Relaxed structures from a DFT study of Si substituting for Mo at the coincidence interface of tetragonal MoSi2(110) with Si-terminated 3C-SiC(111)

They can include metastable forms and reference structures, such as a clean host or a free molecule. Learned potentials proposed many of the starting structures, and made any amorphous part.

A periodic cell (C36Mo23Si85), relaxed in r2SCAN with the first 30 atoms held:
144
Lattice="9.0347 0 0 4.4959 7.8367 0 -0.4958 0.0552 24.0466" pbc="T T T"
Si 1.462 2.623 20.817
Si 4.448 2.596 20.824
Si 2.939 5.212 20.77
Si 4.48 7.847 20.835
Si 7.48 7.832 20.814
Si 10.461 7.825 20.773
Si 7.458 2.603 20.939
Si 5.952 5.205 20.933
Si 8.965 5.215 20.911
C 11.989 6.964 21.324
C 2.941 1.724 21.387
C 5.919 1.68 21.503
C 4.384 4.33 21.497
C 7.455 4.339 21.492
C 10.521 4.354 21.494
C 8.992 6.992 21.493
C 9.02 1.738 21.565
C 5.98 6.989 21.563
Si 11.907 6.914 23.203
Si 2.877 1.684 23.277
Si 9.576 2.962 23.502
Mo 2.838 4.301 23.549
Si 7.32 6.858 23.499
Mo 5.127 0.347 23.55
Mo 0.604 0.367 23.583
Si 7.329 1.659 23.645
Si 5.136 2.99 23.623
Si 5.071 5.556 23.643
Mo 7.377 4.29 23.733
Si 9.638 5.598 23.667
Si 2.197 0.984 1.69
Si 2.227 3.606 1.726
Si 4.474 7.533 1.698
Si 8.982 7.543 1.718
Si 6.71 0.961 1.757
Mo 4.461 2.303 1.78
Mo 8.989 2.298 1.814
Si 6.73 3.612 1.815
Si 4.423 4.912 1.762
Si 8.979 4.912 1.812
Mo 6.719 6.22 1.812
Mo 11.241 6.218 1.807
Mo 1.08 0.37 4.041
Mo 5.596 0.373 4.025
Si 3.339 1.679 3.988
Si 7.863 1.681 4.017
Si 5.57 2.972 3.998
Si 10.092 2.972 4.02
Si 5.602 5.61 4.018
Si 10.121 5.611 4.004
Si 7.83 6.901 4.014
Si 12.35 6.901 4.009
Mo 3.329 4.288 4.068
Mo 7.849 4.291 4.061
Si 2.186 1.042 6.261
Si 6.676 1.031 6.255
Mo 8.952 2.343 6.313
Mo 4.451 2.365 6.271
Si 2.186 3.669 6.28
Si 6.726 3.67 6.271
Si 4.453 4.98 6.274
Si 8.967 4.978 6.277
Mo 6.729 6.295 6.31
Mo 11.225 6.28 6.294
Si 4.445 7.592 6.27
Si 8.997 7.609 6.256
Si 3.275 1.785 8.463
Si 5.556 3.107 8.467
Mo 3.314 4.356 8.513
Mo 7.848 4.358 8.537
Mo 1.052 0.425 8.555
Si 7.881 1.762 8.603
Si 10.076 3.044 8.569
Si 10.127 5.627 8.561
Si 5.589 5.668 8.558
Si 7.794 6.934 8.596
Si 12.359 6.916 8.553
Si 5.576 0.465 8.943
Mo 4.484 2.357 10.574
Mo 11.175 6.399 10.72
Si 2.169 1.118 10.781
Mo 8.958 2.443 10.806
Si 2.226 3.713 10.775
Si 6.687 3.73 10.772
Si 4.434 5.019 10.751
Mo 6.706 6.325 10.793
Si 6.767 1.172 11.034
Si 8.969 5.034 10.981
Si 4.452 7.629 11.034
Si 8.876 7.662 11.041
Si 4.468 2.511 13.124
Si 1.377 2.5 13.218
Si 2.924 5.155 13.224
Si 6.02 5.183 13.228
Si 7.542 2.514 13.268
Si 8.975 5.112 13.319
Si 7.437 7.687 13.256
Si 10.488 7.703 13.263
Si 4.461 7.73 13.367
C 2.943 1.641 13.806
C 4.475 4.278 13.804
C 5.981 1.648 13.853
C 10.489 4.241 13.905
C 7.471 4.252 13.937
C 8.968 6.861 13.93
C 8.984 1.627 14.004
C 5.961 6.873 14
C 11.98 6.863 13.965
Si 2.954 1.669 15.73
Si 4.469 4.293 15.744
Si 5.98 1.672 15.771
Si 7.469 4.279 15.815
Si 10.482 4.274 15.793
Si 8.964 6.89 15.812
Si 11.977 6.89 15.839
Si 8.987 1.67 15.855
Si 5.967 6.896 15.854
C 1.475 0.812 16.447
C 4.46 0.811 16.39
C 2.966 3.408 16.382
C 5.962 3.415 16.427
C 4.457 6.02 16.445
C 10.466 6.015 16.435
C 7.474 0.804 16.452
C 8.975 3.421 16.463
C 7.47 6.016 16.47
Si 1.469 0.835 18.316
Si 4.463 0.831 18.284
Si 7.478 0.829 18.329
Si 2.958 3.437 18.28
Si 5.966 3.441 18.339
Si 4.456 6.05 18.325
Si 10.463 6.043 18.311
Si 8.963 3.446 18.353
Si 7.463 6.035 18.357
C 1.446 2.582 18.939
C 4.458 2.571 18.936
C 2.943 5.177 18.903
C 4.466 7.807 18.947
C 7.463 7.787 18.942
C 10.459 7.795 18.904
C 7.466 2.557 19.006
C 5.943 5.186 19.006
C 8.977 5.187 19.003

A slab (C36Mo23Si85, net moment 8.6 μB), relaxed in r2SCAN with the first 30 atoms held:
144
Lattice="9.0347 0 0 4.4959 7.8367 0 0 0 34.61" pbc="T T F"
Si 11.976 5.209 14.015
Si 10.463 7.821 14.015
Si 9.02 0.008 14.079
Si 4.449 2.593 14.068
Si 10.499 2.619 14.06
Si 7.482 7.828 14.06
Si 7.46 2.6 14.18
Si 5.953 5.201 14.18
Si 8.967 5.21 14.155
C 2.943 1.721 14.632
C 11.991 6.961 14.568
C 5.921 1.676 14.744
C 4.386 4.327 14.744
C 7.457 4.336 14.736
C 10.523 4.35 14.737
C 8.995 6.988 14.737
C 9.022 1.736 14.808
C 5.981 6.987 14.808
Si 11.908 6.913 16.448
Si 2.877 1.683 16.521
Si 9.576 2.962 16.745
Si 7.32 6.857 16.745
Mo 5.128 0.347 16.794
Mo 0.604 0.366 16.828
Mo 2.838 4.3 16.794
Si 7.329 1.659 16.888
Si 5.136 2.991 16.867
Si 5.072 5.556 16.888
Si 9.637 5.598 16.912
Mo 7.377 4.289 16.978
Si 4.469 2.605 6.505
Si 7.475 2.604 6.509
Si 10.484 2.603 6.498
Si 5.964 5.213 6.509
Si 8.971 5.212 6.506
Si 11.987 5.212 6.515
Si 7.46 7.823 6.498
Si 10.472 7.829 6.515
Si 13.486 7.827 6.511
C 2.959 1.731 7.111
C 5.972 1.733 7.138
C 8.983 1.733 7.132
C 4.46 4.343 7.138
C 7.469 4.342 7.14
C 10.478 4.34 7.129
C 5.958 6.955 7.133
C 8.964 6.954 7.129
C 11.98 6.955 7.132
Si 2.958 1.73 9.01
Si 5.972 1.734 9.038
Si 8.982 1.734 9.032
Si 4.462 4.343 9.038
Si 7.467 4.341 9.04
Si 10.474 4.339 9.028
Si 5.959 6.953 9.032
Si 8.961 6.951 9.028
Si 11.979 6.955 9.033
C 4.46 0.86 9.647
C 2.951 3.466 9.647
C 10.469 6.08 9.65
C 1.459 0.862 9.651
C 7.481 0.861 9.663
C 5.968 3.473 9.685
C 8.97 3.472 9.678
C 4.455 6.086 9.663
C 7.46 6.077 9.678
Si 1.461 0.863 11.542
Si 4.463 0.858 11.535
Si 2.951 3.469 11.535
Si 10.466 6.078 11.539
Si 7.483 0.861 11.558
Si 5.969 3.474 11.591
Si 8.961 3.474 11.582
Si 4.455 6.087 11.558
Si 7.458 6.069 11.582
C 11.978 5.209 12.14
C 10.464 7.823 12.14
C 4.457 2.598 12.178
C 7.468 2.582 12.243
C 10.475 2.604 12.176
C 5.941 5.218 12.243
C 8.975 5.215 12.227
C 7.457 7.815 12.176
C 13.498 7.835 12.183
Si 1.708 1.007 18.993
Si 10.774 3.628 19.02
Si 8.49 7.566 19.021
Si 13.022 7.559 18.999
Si 6.223 0.985 19.057
Mo 3.975 2.321 19.084
Mo 8.5 2.322 19.109
Si 6.242 3.635 19.116
Si 3.938 4.937 19.058
Si 8.487 4.935 19.114
Mo 6.228 6.244 19.111
Mo 10.75 6.245 19.111
Mo 5.11 0.366 21.35
Si 2.861 1.675 21.309
Si 7.383 1.676 21.307
Si 5.085 2.966 21.32
Si 9.618 2.97 21.309
Si 5.113 5.601 21.321
Si 9.638 5.604 21.317
Si 7.343 6.893 21.323
Si 11.868 6.892 21.325
Mo 0.6 0.364 21.358
Mo 2.848 4.283 21.35
Mo 7.362 4.286 21.375
Si 1.719 1.012 23.587
Si 6.221 1.009 23.557
Mo 3.978 2.325 23.617
Mo 8.498 2.327 23.6
Si 6.237 3.638 23.597
Si 10.773 3.644 23.559
Si 3.966 4.934 23.593
Si 8.484 4.939 23.596
Mo 6.228 6.244 23.639
Mo 10.747 6.246 23.617
Si 8.49 7.555 23.595
Si 13.012 7.553 23.591
Si 7.349 1.662 25.744
Si 9.644 2.991 25.745
Mo 0.578 0.401 25.898
Mo 5.133 0.378 25.856
Si 2.871 1.675 25.887
Si 5.086 2.978 25.887
Mo 2.826 4.276 25.856
Mo 7.381 4.253 25.896
Si 5.113 5.6 25.881
Si 9.629 5.609 25.888
Si 7.342 6.891 25.881
Si 11.862 6.882 25.887
Si 8.495 2.324 27.861
Mo 3.979 2.327 28.037
Mo 6.228 6.245 28.024
Mo 10.745 6.245 28.037
Si 6.162 0.975 28.148
Si 10.831 3.678 28.146
Si 1.794 0.915 28.179
Si 6.164 3.738 28.176
Si 3.937 4.919 28.156
Si 8.433 5.052 28.178
Si 13.057 7.438 28.178
Si 8.517 7.571 28.155
